Relaxed structures from a DFT study of an adlayer of NH2 on Si-terminated PtSi(011) (axes b < a < c)

They can include metastable forms and reference structures, such as a clean host or a free molecule. Learned potentials proposed many of the starting structures, and made any amorphous part.

A slab (H16N8Pt48Si48), relaxed in rev-vdW-DF2 with the first 48 atoms held:
120
Lattice="13.2958 0 0 -5.9615 11.8844 0 0 0 25" pbc="T T F"
Si 6.135 1.099 6
Si 12.101 1.52 6
Si 1.321 4.07 6
Si 7.286 4.491 6
Si -3.494 7.041 6
Si 2.472 7.462 6
Si 4.988 10.012 6
Si -2.342 10.433 6
Pt 3.877 0.831 6.859
Pt 8.06 2.352 6.859
Pt -0.938 3.802 6.859
Pt 3.245 5.323 6.859
Pt 7.544 6.773 6.859
Pt -1.569 8.294 6.859
Pt 2.729 9.744 6.859
Pt 6.912 11.265 6.859
Pt 10.164 0.376 7.21
Pt 1.167 1.826 7.21
Pt 5.35 3.347 7.21
Pt 9.648 4.797 7.21
Pt 0.535 6.318 7.21
Pt 4.834 7.768 7.21
Pt -4.279 9.289 7.21
Pt 0.019 10.739 7.21
Si 7.906 0.108 8.069
Si 10.422 2.658 8.069
Si 3.091 3.079 8.069
Si 5.607 5.629 8.069
Si -1.723 6.051 8.069
Si 0.793 8.601 8.069
Si 6.758 9.022 8.069
Si -4.021 11.572 8.069
Si 4.608 0.151 9.099
Si 7.124 2.701 9.099
Si -0.206 3.122 9.099
Si 2.31 5.672 9.099
Si 8.275 6.093 9.099
Si -2.505 8.643 9.099
Si 3.461 9.065 9.099
Si 5.977 11.615 9.099
Pt 0.567 0.984 9.958
Pt 4.866 2.433 9.958
Pt 9.049 3.955 9.958
Pt 0.051 5.405 9.958
Pt 4.234 6.926 9.958
Pt 8.533 8.376 9.958
Pt -0.58 9.897 9.958
Pt 3.719 11.347 9.958
Pt 6.935 0.468 10.274
Pt 11.179 1.952 10.274
Pt 2.121 3.439 10.273
Pt 6.364 4.923 10.274
Pt -2.693 6.411 10.274
Pt 1.55 7.895 10.273
Pt 5.788 9.382 10.273
Pt -3.265 10.866 10.273
Si 2.85 1.296 11.076
Si 8.936 1.643 11.076
Si -1.964 4.267 11.076
Si 4.121 4.614 11.075
Si 6.517 7.238 11.075
Si -0.693 7.585 11.075
Si 1.703 10.209 11.075
Si 7.788 10.556 11.075
Si -0.448 1.207 12.286
Si 5.521 1.626 12.285
Si 8.034 4.178 12.286
Si 0.706 4.597 12.287
Si 3.219 7.149 12.286
Si 9.188 7.569 12.286
Si -1.595 10.12 12.286
Si 4.373 10.54 12.286
Pt 10.491 0.965 13.092
Pt 1.547 2.382 13.092
Pt 5.677 3.935 13.091
Pt 2.998 4.869 13.15
Pt 10.028 5.354 13.091
Pt 7.249 6.348 13.15
Pt 0.862 6.907 13.091
Pt 5.214 8.325 13.091
Pt -3.951 9.878 13.091
Pt 6.665 10.811 13.15
Pt 0.399 11.296 13.091
Pt 3.582 0.406 13.151
Pt 7.813 1.899 13.15
Pt -1.233 3.377 13.151
Pt -1.816 7.84 13.15
Pt 2.434 9.319 13.15
Si 1.315 0.157 14.118
Si 3.793 2.731 14.119
Si 9.797 3.129 14.119
Si -1.023 5.702 14.119
Si 4.983 6.099 14.118
Si 7.459 8.674 14.118
Si 0.168 9.071 14.119
Si 2.644 11.645 14.119
N 1.058 0.29 15.831
N 4.027 2.565 15.832
N 9.539 3.264 15.832
N -0.789 5.535 15.832
N 4.725 6.232 15.831
N 7.695 8.503 15.831
N -0.088 9.205 15.832
N 2.878 11.475 15.832
H 0.554 1.117 16.157
H 4.992 2.479 16.157
H 9.029 4.087 16.155
H 0.175 5.449 16.158
H 4.219 7.057 16.157
H 8.659 8.419 16.156
H -0.601 10.027 16.156
H 3.841 11.39 16.158
H 3.428 1.88 16.3
H 9.195 2.421 16.298
H -1.388 4.849 16.298
H 4.381 5.389 16.297
H 7.095 7.818 16.298
H -0.431 8.361 16.299
H 2.28 10.787 16.297
H -5.253 11.333 16.297

A slab (H16N8Pt48Si48), relaxed in rev-vdW-DF2 with the first 48 atoms held:
120
Lattice="13.2958 0 0 -5.9615 11.8844 0 0 0 25" pbc="T T F"
Si 6.135 1.099 6
Si 12.101 1.52 6
Si 1.321 4.07 6
Si 7.286 4.491 6
Si -3.494 7.041 6
Si 2.472 7.462 6
Si 4.988 10.012 6
Si -2.342 10.433 6
Pt 3.877 0.831 6.859
Pt 8.06 2.352 6.859
Pt -0.938 3.802 6.859
Pt 3.245 5.323 6.859
Pt 7.544 6.773 6.859
Pt -1.569 8.294 6.859
Pt 2.729 9.744 6.859
Pt 6.912 11.265 6.859
Pt 10.164 0.376 7.21
Pt 1.167 1.826 7.21
Pt 5.35 3.347 7.21
Pt 9.648 4.797 7.21
Pt 0.535 6.318 7.21
Pt 4.834 7.768 7.21
Pt -4.279 9.289 7.21
Pt 0.019 10.739 7.21
Si 7.906 0.108 8.069
Si 10.422 2.658 8.069
Si 3.091 3.079 8.069
Si 5.607 5.629 8.069
Si -1.723 6.051 8.069
Si 0.793 8.601 8.069
Si 6.758 9.022 8.069
Si -4.021 11.572 8.069
Si 4.608 0.151 9.099
Si 7.124 2.701 9.099
Si -0.206 3.122 9.099
Si 2.31 5.672 9.099
Si 8.275 6.093 9.099
Si -2.505 8.643 9.099
Si 3.461 9.065 9.099
Si 5.977 11.615 9.099
Pt 0.567 0.984 9.958
Pt 4.866 2.433 9.958
Pt 9.049 3.955 9.958
Pt 0.051 5.405 9.958
Pt 4.234 6.926 9.958
Pt 8.533 8.376 9.958
Pt -0.58 9.897 9.958
Pt 3.719 11.347 9.958
Pt 6.935 0.468 10.273
Pt 11.178 1.952 10.273
Pt 2.121 3.439 10.273
Pt 6.364 4.923 10.274
Pt -2.693 6.411 10.273
Pt 1.55 7.895 10.274
Pt 5.788 9.382 10.274
Pt -3.265 10.866 10.274
Si 2.85 1.296 11.076
Si 8.935 1.643 11.075
Si -1.964 4.267 11.075
Si 4.121 4.614 11.075
Si 6.517 7.238 11.075
Si -0.693 7.585 11.075
Si 1.703 10.209 11.075
Si 7.789 10.556 11.076
Si -0.448 1.207 12.286
Si 5.52 1.626 12.286
Si 8.033 4.178 12.286
Si 0.706 4.598 12.286
Si 3.219 7.149 12.286
Si 9.187 7.569 12.286
Si -1.596 10.12 12.286
Si 4.373 10.539 12.286
Pt 10.491 0.965 13.091
Pt 1.546 2.382 13.091
Pt 5.677 3.936 13.091
Pt 10.028 5.354 13.091
Pt 0.863 6.907 13.091
Pt 5.213 8.325 13.092
Pt -3.952 9.878 13.092
Pt 0.399 11.296 13.091
Pt 3.581 0.406 13.151
Pt 7.812 1.898 13.15
Pt -1.233 3.377 13.15
Pt 2.998 4.869 13.15
Pt 7.248 6.348 13.15
Pt -1.816 7.84 13.15
Pt 2.434 9.319 13.15
Pt 6.665 10.811 13.151
Si 1.315 0.157 14.119
Si 3.792 2.731 14.119
Si 9.796 3.129 14.118
Si -1.022 5.702 14.118
Si 4.982 6.1 14.118
Si 7.459 8.674 14.119
Si 0.167 9.071 14.118
Si 2.645 11.645 14.118
N 1.058 0.292 15.832
N 4.027 2.562 15.832
N 9.539 3.262 15.831
N -0.787 5.532 15.831
N 4.725 6.233 15.831
N 7.694 8.503 15.832
N -0.09 9.206 15.831
N 2.879 11.476 15.831
H 0.55 1.116 16.157
H 4.991 2.476 16.156
H 9.03 4.086 16.156
H 0.177 5.446 16.156
H 4.217 7.056 16.157
H 8.658 8.418 16.156
H -0.599 10.029 16.155
H 3.843 11.39 16.156
H 3.427 1.876 16.298
H 9.194 2.419 16.297
H -1.386 4.845 16.297
H 4.38 5.389 16.297
H 7.095 7.816 16.298
H -0.434 8.363 16.298
H 2.281 10.789 16.297
H -5.25 11.334 16.299

A slab (H18N9Pt48Si48), relaxed in rev-vdW-DF2 with the first 48 atoms held:
123
Lattice="13.2958 0 0 -5.9615 11.8844 0 0 0 25" pbc="T T F"
Si 6.135 1.099 6
Si 12.101 1.52 6
Si 1.321 4.07 6
Si 7.286 4.491 6
Si -3.494 7.041 6
Si 2.472 7.462 6
Si 4.988 10.012 6
Si -2.342 10.433 6
Pt 3.877 0.831 6.859
Pt 8.06 2.352 6.859
Pt -0.938 3.802 6.859
Pt 3.245 5.323 6.859
Pt 7.544 6.773 6.859
Pt -1.569 8.294 6.859
Pt 2.729 9.744 6.859
Pt 6.912 11.265 6.859
Pt 10.164 0.376 7.21
Pt 1.167 1.826 7.21
Pt 5.35 3.347 7.21
Pt 9.648 4.797 7.21
Pt 0.535 6.318 7.21
Pt 4.834 7.768 7.21
Pt -4.279 9.289 7.21
Pt 0.019 10.739 7.21
Si 7.906 0.108 8.069
Si 10.422 2.658 8.069
Si 3.091 3.079 8.069
Si 5.607 5.629 8.069
Si -1.723 6.051 8.069
Si 0.793 8.601 8.069
Si 6.758 9.022 8.069
Si -4.021 11.572 8.069
Si 4.608 0.151 9.099
Si 7.124 2.701 9.099
Si -0.206 3.122 9.099
Si 2.31 5.672 9.099
Si 8.275 6.093 9.099
Si -2.505 8.643 9.099
Si 3.461 9.065 9.099
Si 5.977 11.615 9.099
Pt 0.567 0.984 9.958
Pt 4.866 2.433 9.958
Pt 9.049 3.955 9.958
Pt 0.051 5.405 9.958
Pt 4.234 6.926 9.958
Pt 8.533 8.376 9.958
Pt -0.58 9.897 9.958
Pt 3.719 11.347 9.958
Pt 6.96 0.48 10.257
Pt 11.167 1.957 10.293
Pt 2.118 3.444 10.268
Pt 6.364 4.917 10.283
Pt -2.696 6.408 10.267
Pt 1.557 7.913 10.305
Pt 5.788 9.371 10.264
Pt -3.271 10.864 10.287
Si 2.854 1.303 11.071
Si 8.921 1.652 11.125
Si -1.971 4.269 11.08
Si 4.114 4.623 11.078
Si 6.517 7.232 11.075
Si -0.694 7.585 11.078
Si 1.754 10.211 11.114
Si 7.781 10.557 11.062
Si 4.372 10.544 12.237
Si -0.437 1.207 12.272
Si 5.521 1.626 12.264
Si 8.012 4.139 12.3
Si 0.711 4.63 12.288
Si 3.193 7.183 12.303
Si 9.163 7.546 12.289
Si -1.705 10.073 12.25
Pt 0.266 11.212 12.813
Pt 10.52 0.938 13.105
Pt 1.541 2.397 13.082
Pt -1.209 3.385 13.143
Pt 5.655 3.925 13.101
Pt 10.008 5.319 13.074
Pt 0.866 6.95 13.123
Pt -1.85 7.811 13.132
Pt 5.195 8.335 13.07
Pt -3.992 9.864 13.108
Pt 6.664 10.81 13.138
Pt 3.55 0.407 13.154
Pt 7.849 1.913 13.215
Pt 2.99 4.883 13.152
Pt 7.225 6.33 13.151
Pt 2.46 9.424 13.29
Si 1.297 0.164 14.115
Si 3.776 2.724 14.113
Si 9.847 3.1 14.138
Si -1.031 5.711 14.115
Si 4.961 6.113 14.112
Si 7.429 8.656 14.12
Si 0.162 9.13 14.093
Si 3.161 11.44 14.512
N 7.775 0.584 15.149
H 6.875 0.119 15.303
N 1.03 0.324 15.828
N 3.985 2.55 15.829
N -0.825 5.519 15.828
N 4.695 6.293 15.825
N 7.596 8.502 15.846
N -0.293 9.403 15.757
H 4.95 10.609 15.835
N 9.756 3.245 15.874
H -1.12 9.994 15.878
H 8.024 1.171 15.953
N 4.046 11.071 15.97
H 0.51 1.15 16.128
H 4.167 7.122 16.104
H 4.931 2.589 16.206
H 0.129 5.394 16.168
H 8.549 8.44 16.209
H 3.421 1.836 16.296
H 9.068 3.86 16.306
H -1.458 4.838 16.259
H 4.324 5.466 16.301
H 7.002 7.789 16.28
H -0.408 8.552 16.314
H -5.29 11.374 16.3
H 9.979 2.434 16.45
H 3.521 10.599 16.711

A slab (H18N9Pt48Si48), relaxed in rev-vdW-DF2 with the first 48 atoms held:
123
Lattice="13.2958 0 0 -5.9615 11.8844 0 0 0 25" pbc="T T F"
Si 6.135 1.099 6
Si 12.101 1.52 6
Si 1.321 4.07 6
Si 7.286 4.491 6
Si -3.494 7.041 6
Si 2.472 7.462 6
Si 4.988 10.012 6
Si -2.342 10.433 6
Pt 3.877 0.831 6.859
Pt 8.06 2.352 6.859
Pt -0.938 3.802 6.859
Pt 3.245 5.323 6.859
Pt 7.544 6.773 6.859
Pt -1.569 8.294 6.859
Pt 2.729 9.744 6.859
Pt 6.912 11.265 6.859
Pt 10.164 0.376 7.21
Pt 1.167 1.826 7.21
Pt 5.35 3.347 7.21
Pt 9.648 4.797 7.21
Pt 0.535 6.318 7.21
Pt 4.834 7.768 7.21
Pt -4.279 9.289 7.21
Pt 0.019 10.739 7.21
Si 7.906 0.108 8.069
Si 10.422 2.658 8.069
Si 3.091 3.079 8.069
Si 5.607 5.629 8.069
Si -1.723 6.051 8.069
Si 0.793 8.601 8.069
Si 6.758 9.022 8.069
Si -4.021 11.572 8.069
Si 4.608 0.151 9.099
Si 7.124 2.701 9.099
Si -0.206 3.122 9.099
Si 2.31 5.672 9.099
Si 8.275 6.093 9.099
Si -2.505 8.643 9.099
Si 3.461 9.065 9.099
Si 5.977 11.615 9.099
Pt 0.567 0.984 9.958
Pt 4.866 2.433 9.958
Pt 9.049 3.955 9.958
Pt 0.051 5.405 9.958
Pt 4.234 6.926 9.958
Pt 8.533 8.376 9.958
Pt -0.58 9.897 9.958
Pt 3.719 11.347 9.958
Pt 6.933 0.464 10.268
Pt 11.186 1.972 10.302
Pt 2.121 3.429 10.263
Pt 6.36 4.923 10.287
Pt -2.672 6.419 10.257
Pt 1.542 7.902 10.298
Pt 5.784 9.386 10.269
Pt -3.265 10.86 10.281
Si 2.851 1.29 11.073
Si 8.934 1.643 11.076
Si -1.918 4.27 11.115
Si 4.115 4.615 11.059
Si 6.52 7.246 11.072
Si -0.707 7.595 11.111
Si 1.694 10.212 11.093
Si 7.781 10.565 11.079
Si 0.706 4.602 12.234
Si -0.474 1.24 12.3
Si 5.498 1.601 12.289
Si 7.931 4.136 12.252
Si 3.232 7.155 12.273
Si 9.184 7.57 12.264
Si -1.615 10.079 12.302
Si 4.375 10.569 12.29
Pt 9.901 5.274 12.832
Pt 10.495 1.012 13.111
Pt 7.778 1.871 13.131
Pt 1.528 2.393 13.066
Pt 5.641 3.921 13.107
Pt 3.001 4.867 13.133
Pt 0.9 6.878 13.105
Pt 5.207 8.34 13.09
Pt -3.974 9.871 13.095
Pt 0.378 11.262 13.089
Pt 3.559 0.387 13.151
Pt 7.217 6.35 13.156
Pt -1.782 7.839 13.191
Pt 2.453 9.333 13.168
Pt 6.655 10.826 13.153
Pt -1.207 3.482 13.284
Si 1.293 0.173 14.11
Si 3.763 2.711 14.115
Si 9.793 3.185 14.095
Si 4.964 6.103 14.114
Si 7.446 8.669 14.114
Si 0.194 9.024 14.129
Si 2.645 11.66 14.115
Si -0.49 5.495 14.513
N -1.801 6.558 15.148
H -2.691 6.117 15.398
N 1.029 0.353 15.823
N 3.921 2.565 15.842
N 9.344 3.433 15.763
H 1.243 4.501 15.806
N 4.688 6.251 15.826
N 7.671 8.5 15.828
N 2.907 11.535 15.834
H 8.544 4.056 15.901
N 0.388 5.044 15.947
H -1.487 7.235 15.859
N -0.086 9.061 15.861
H 0.491 1.176 16.103
H 4.193 7.091 16.131
H 3.876 11.413 16.132
H 4.87 2.529 16.217
H 8.621 8.548 16.196
H 3.337 1.843 16.276
H 9.194 2.571 16.296
H 4.297 5.424 16.285
H 7.12 7.781 16.302
H -0.469 9.911 16.273
H 2.297 10.886 16.335
H -5.289 11.406 16.303
H 0.619 8.632 16.461
H -0.156 4.66 16.723

A slab (H18N9Pt48Si48), relaxed in rev-vdW-DF2 with the first 48 atoms held:
123
Lattice="13.2958 0 0 -5.9615 11.8844 0 0 0 25" pbc="T T F"
Si 6.135 1.099 6
Si 12.101 1.52 6
Si 1.321 4.07 6
Si 7.286 4.491 6
Si -3.494 7.041 6
Si 2.472 7.462 6
Si 4.988 10.012 6
Si -2.342 10.433 6
Pt 3.877 0.831 6.859
Pt 8.06 2.352 6.859
Pt -0.938 3.802 6.859
Pt 3.245 5.323 6.859
Pt 7.544 6.773 6.859
Pt -1.569 8.294 6.859
Pt 2.729 9.744 6.859
Pt 6.912 11.265 6.859
Pt 10.164 0.376 7.21
Pt 1.167 1.826 7.21
Pt 5.35 3.347 7.21
Pt 9.648 4.797 7.21
Pt 0.535 6.318 7.21
Pt 4.834 7.768 7.21
Pt -4.279 9.289 7.21
Pt 0.019 10.739 7.21
Si 7.906 0.108 8.069
Si 10.422 2.658 8.069
Si 3.091 3.079 8.069
Si 5.607 5.629 8.069
Si -1.723 6.051 8.069
Si 0.793 8.601 8.069
Si 6.758 9.022 8.069
Si -4.021 11.572 8.069
Si 4.608 0.151 9.099
Si 7.124 2.701 9.099
Si -0.206 3.122 9.099
Si 2.31 5.672 9.099
Si 8.275 6.093 9.099
Si -2.505 8.643 9.099
Si 3.461 9.065 9.099
Si 5.977 11.615 9.099
Pt 0.567 0.984 9.958
Pt 4.866 2.433 9.958
Pt 9.049 3.955 9.958
Pt 0.051 5.405 9.958
Pt 4.234 6.926 9.958
Pt 8.533 8.376 9.958
Pt -0.58 9.897 9.958
Pt 3.719 11.347 9.958
Pt -3.269 10.878 10.245
Pt 6.935 0.465 10.279
Pt 11.173 1.945 10.254
Pt 2.116 3.448 10.299
Pt 6.361 4.922 10.265
Pt -2.691 6.409 10.283
Pt 1.556 7.889 10.264
Pt 5.81 9.4 10.312
Si 2.808 1.302 11.075
Si 8.932 1.643 11.063
Si -1.959 4.263 11.053
Si 4.13 4.607 11.093
Si 6.524 7.239 11.083
Si -0.685 7.589 11.073
Si 1.712 10.202 11.077
Si 7.793 10.582 11.15
Si -0.426 1.185 12.242
Si 5.55 1.62 12.284
Si 8.035 4.165 12.287
Si 0.735 4.575 12.29
Si 3.25 7.135 12.295
Si 9.206 7.51 12.276
Si -1.572 10.091 12.28
Si 4.411 10.515 12.288
Pt -3.952 9.791 12.91
Pt 3.634 0.408 13.043
Pt 10.504 0.947 13.037
Pt -1.222 3.366 13.112
Pt 5.692 3.924 13.085
Pt 10.045 5.326 13.097
Pt 7.262 6.327 13.14
Pt 0.892 6.889 13.078
Pt 5.247 8.323 13.116
Pt 2.462 9.3 13.142
Pt 0.427 11.266 13.103
Pt 7.828 1.875 13.151
Pt 1.514 2.333 13.175
Pt 3.014 4.848 13.17
Pt -1.788 7.806 13.16
Pt 6.7 10.879 13.278
Si 3.784 2.67 14.094
Si 9.798 3.103 14.093
Si -0.995 5.675 14.105
Si 5.007 6.086 14.126
Si 7.503 8.716 14.11
Si 0.19 9.044 14.117
Si 2.678 11.625 14.106
Si 0.717 0.572 14.67
H -3.286 11.304 15.339
H 12.015 1.62 15.534
N -0.442 1.128 15.837
N 4.061 2.457 15.794
N 9.626 3.165 15.822
N -0.729 5.47 15.811
N 4.749 6.207 15.837
N 7.865 8.415 15.784
N -0.041 9.152 15.832
N 2.993 11.475 15.808
N -4.076 11.778 15.788
H 8.829 8.15 15.995
H 5.031 2.367 16.099
H 0.244 5.379 16.109
H 3.976 11.418 16.085
H 3.464 1.756 16.246
H 9.213 4.01 16.22
H 4.251 7.029 16.179
H -0.448 10.005 16.214
H 9.229 2.329 16.262
H -1.308 4.763 16.272
H 4.417 5.359 16.304
H 7.216 7.791 16.27
H -0.404 8.321 16.306
H 2.438 10.779 16.312
H -4.513 11.112 16.436
H -0.09 1.479 16.728

A slab (H20N10Pt48Si48), relaxed in rev-vdW-DF2 with the first 48 atoms held:
126
Lattice="13.2958 0 0 -5.9615 11.8844 0 0 0 25" pbc="T T F"
Si 6.135 1.099 6
Si 12.101 1.52 6
Si 1.321 4.07 6
Si 7.286 4.491 6
Si -3.494 7.041 6
Si 2.472 7.462 6
Si 4.988 10.012 6
Si -2.342 10.433 6
Pt 3.877 0.831 6.859
Pt 8.06 2.352 6.859
Pt -0.938 3.802 6.859
Pt 3.245 5.323 6.859
Pt 7.544 6.773 6.859
Pt -1.569 8.294 6.859
Pt 2.729 9.744 6.859
Pt 6.912 11.265 6.859
Pt 10.164 0.376 7.21
Pt 1.167 1.826 7.21
Pt 5.35 3.347 7.21
Pt 9.648 4.797 7.21
Pt 0.535 6.318 7.21
Pt 4.834 7.768 7.21
Pt -4.279 9.289 7.21
Pt 0.019 10.739 7.21
Si 7.906 0.108 8.069
Si 10.422 2.658 8.069
Si 3.091 3.079 8.069
Si 5.607 5.629 8.069
Si -1.723 6.051 8.069
Si 0.793 8.601 8.069
Si 6.758 9.022 8.069
Si -4.021 11.572 8.069
Si 4.608 0.151 9.099
Si 7.124 2.701 9.099
Si -0.206 3.122 9.099
Si 2.31 5.672 9.099
Si 8.275 6.093 9.099
Si -2.505 8.643 9.099
Si 3.461 9.065 9.099
Si 5.977 11.615 9.099
Pt 0.567 0.984 9.958
Pt 4.866 2.433 9.958
Pt 9.049 3.955 9.958
Pt 0.051 5.405 9.958
Pt 4.234 6.926 9.958
Pt 8.533 8.376 9.958
Pt -0.58 9.897 9.958
Pt 3.719 11.347 9.958
Pt 2.142 3.436 10.247
Pt -2.709 6.4 10.217
Pt -3.255 10.884 10.231
Pt 6.936 0.46 10.278
Pt 11.178 1.952 10.295
Pt 6.348 4.935 10.262
Pt 1.516 7.884 10.277
Pt 5.808 9.369 10.324
Si 2.888 1.282 11.119
Si 8.935 1.64 11.06
Si -1.987 4.288 11.078
Si 4.102 4.615 11.091
Si 6.658 7.249 11.085
Si -0.77 7.588 11.103
Si 1.707 10.195 11.055
Si 7.831 10.496 11.12
Si 5.513 1.566 12.226
Si 4.364 10.467 12.243
Si -0.552 1.129 12.257
Si 8.086 4.109 12.284
Si 0.672 4.552 12.259
Si 3.147 7.056 12.27
Si -1.594 10.11 12.293
Pt 1.398 2.273 12.834
Pt -3.87 9.934 12.947
Pt 5.695 3.828 13.034
Pt 0.792 6.893 13.034
Pt 5.182 8.196 13.034
Pt 10.463 0.883 13.076
Pt 7.252 6.203 13.08
Pt 2.408 9.263 13.121
Pt 0.384 11.264 13.075
Pt 7.828 1.822 13.161
Pt -1.338 3.361 13.162
Pt 3.014 4.828 13.168
Pt -1.901 7.832 13.241
Pt 6.677 10.759 13.201
Pt 3.594 0.503 13.293
Pt 9.958 5.385 13.27
Si 8.967 7.709 13.601
Si 1.311 0.086 14.102
Si -1.025 5.648 14.086
Si 5.03 5.976 14.07
Si 0.135 9.047 14.104
Si 2.653 11.533 14.116
Si 9.737 3.043 14.152
Si 4.277 2.517 14.48
Si 6.481 9.07 14.833
N 2.978 3.589 15.149
H 2.051 3.194 15.324
N 8.092 8.234 15.337
H 6.032 1.56 15.73
N 1.036 0.164 15.832
N -0.691 5.509 15.797
N 4.876 5.981 15.812
H 8.692 8.908 15.838
N -0.078 9.231 15.831
N 2.944 11.247 15.812
N 5.219 2.155 15.919
N 9.415 3.115 15.871
H 3.264 4.267 15.868
H 7.934 7.416 15.942
H 0.073 0.322 16.135
H 8.438 2.959 16.133
H 0.246 5.792 16.087
H -0.599 10.068 16.105
H 9.759 3.953 16.346
H -0.95 4.632 16.252
H 5.406 5.266 16.312
H 4.894 6.884 16.293
H -0.469 8.415 16.31
H 4.797 9.719 16.337
H 2.235 10.691 16.297
H 9.214 0.165 16.366
H 1.682 0.729 16.384
N 5.666 9.17 16.352
H 4.7 1.778 16.717
H 6.155 9.26 17.241

A slab (H20N10Pt48Si48), relaxed in rev-vdW-DF2 with the first 48 atoms held:
126
Lattice="13.2958 0 0 -5.9615 11.8844 0 0 0 25" pbc="T T F"
Si 6.135 1.099 6
Si 12.101 1.52 6
Si 1.321 4.07 6
Si 7.286 4.491 6
Si -3.494 7.041 6
Si 2.472 7.462 6
Si 4.988 10.012 6
Si -2.342 10.433 6
Pt 3.877 0.831 6.859
Pt 8.06 2.352 6.859
Pt -0.938 3.802 6.859
Pt 3.245 5.323 6.859
Pt 7.544 6.773 6.859
Pt -1.569 8.294 6.859
Pt 2.729 9.744 6.859
Pt 6.912 11.265 6.859
Pt 10.164 0.376 7.21
Pt 1.167 1.826 7.21
Pt 5.35 3.347 7.21
Pt 9.648 4.797 7.21
Pt 0.535 6.318 7.21
Pt 4.834 7.768 7.21
Pt -4.279 9.289 7.21
Pt 0.019 10.739 7.21
Si 7.906 0.108 8.069
Si 10.422 2.658 8.069
Si 3.091 3.079 8.069
Si 5.607 5.629 8.069
Si -1.723 6.051 8.069
Si 0.793 8.601 8.069
Si 6.758 9.022 8.069
Si -4.021 11.572 8.069
Si 4.608 0.151 9.099
Si 7.124 2.701 9.099
Si -0.206 3.122 9.099
Si 2.31 5.672 9.099
Si 8.275 6.093 9.099
Si -2.505 8.643 9.099
Si 3.461 9.065 9.099
Si 5.977 11.615 9.099
Pt 0.567 0.984 9.958
Pt 4.866 2.433 9.958
Pt 9.049 3.955 9.958
Pt 0.051 5.405 9.958
Pt 4.234 6.926 9.958
Pt 8.533 8.376 9.958
Pt -0.58 9.897 9.958
Pt 3.719 11.347 9.958
Pt 6.955 0.474 10.252
Pt 11.177 1.979 10.321
Pt 2.118 3.431 10.262
Pt 6.36 4.918 10.301
Pt -2.674 6.417 10.252
Pt 1.548 7.921 10.322
Pt 5.785 9.373 10.262
Pt -3.268 10.86 10.301
Si 2.855 1.297 11.077
Si 8.92 1.649 11.114
Si -1.923 4.274 11.122
Si 4.11 4.622 11.066
Si 6.522 7.239 11.077
Si -0.709 7.592 11.114
Si 1.744 10.217 11.123
Si 7.777 10.564 11.066
Si 0.699 4.621 12.236
Si 4.366 10.563 12.236
Si -0.462 1.237 12.287
Si 5.503 1.614 12.276
Si 7.916 4.105 12.27
Si 3.205 7.179 12.287
Si 9.17 7.557 12.276
Si -1.713 10.048 12.27
Pt 9.887 5.264 12.822
Pt 0.258 11.207 12.822
Pt 10.523 0.967 13.12
Pt 1.517 2.407 13.07
Pt 5.624 3.919 13.122
Pt 2.987 4.878 13.135
Pt 0.894 6.909 13.12
Pt 5.184 8.349 13.069
Pt -4.005 9.861 13.123
Pt 6.654 10.821 13.135
Pt 3.531 0.4 13.167
Pt 7.835 1.889 13.193
Pt 7.199 6.342 13.166
Pt -1.793 7.832 13.192
Pt -1.206 3.48 13.294
Pt 2.462 9.422 13.294
Si 1.274 0.178 14.114
Si 3.75 2.711 14.117
Si 9.806 3.141 14.1
Si 4.942 6.12 14.114
Si 7.417 8.653 14.117
Si 0.177 9.083 14.1
Si -0.496 5.46 14.517
Si 3.171 11.402 14.517
N 7.874 0.643 15.157
N -1.756 6.586 15.156
H 6.977 0.24 15.443
H -2.652 6.183 15.442
N 0.977 0.378 15.821
H 8.223 1.335 15.838
N 3.887 2.577 15.848
N 9.39 3.28 15.81
H 1.118 4.276 15.788
N 4.645 6.322 15.822
H -1.406 7.277 15.837
N 7.553 8.519 15.848
N -0.238 9.223 15.81
H 4.785 10.217 15.787
N 0.296 4.864 15.949
N 3.964 10.806 15.949
H 8.623 3.924 16.018
H -1.005 9.867 16.019
H 0.459 1.22 16.082
H 4.126 7.163 16.082
H 3.334 1.841 16.294
H 4.814 2.651 16.266
H 4.252 5.507 16.3
H 7 7.782 16.293
H 8.481 8.592 16.266
H -5.378 11.448 16.299
H 10.178 3.465 16.433
H 0.55 9.408 16.433
H 0.481 5.53 16.701
H 4.149 11.472 16.701
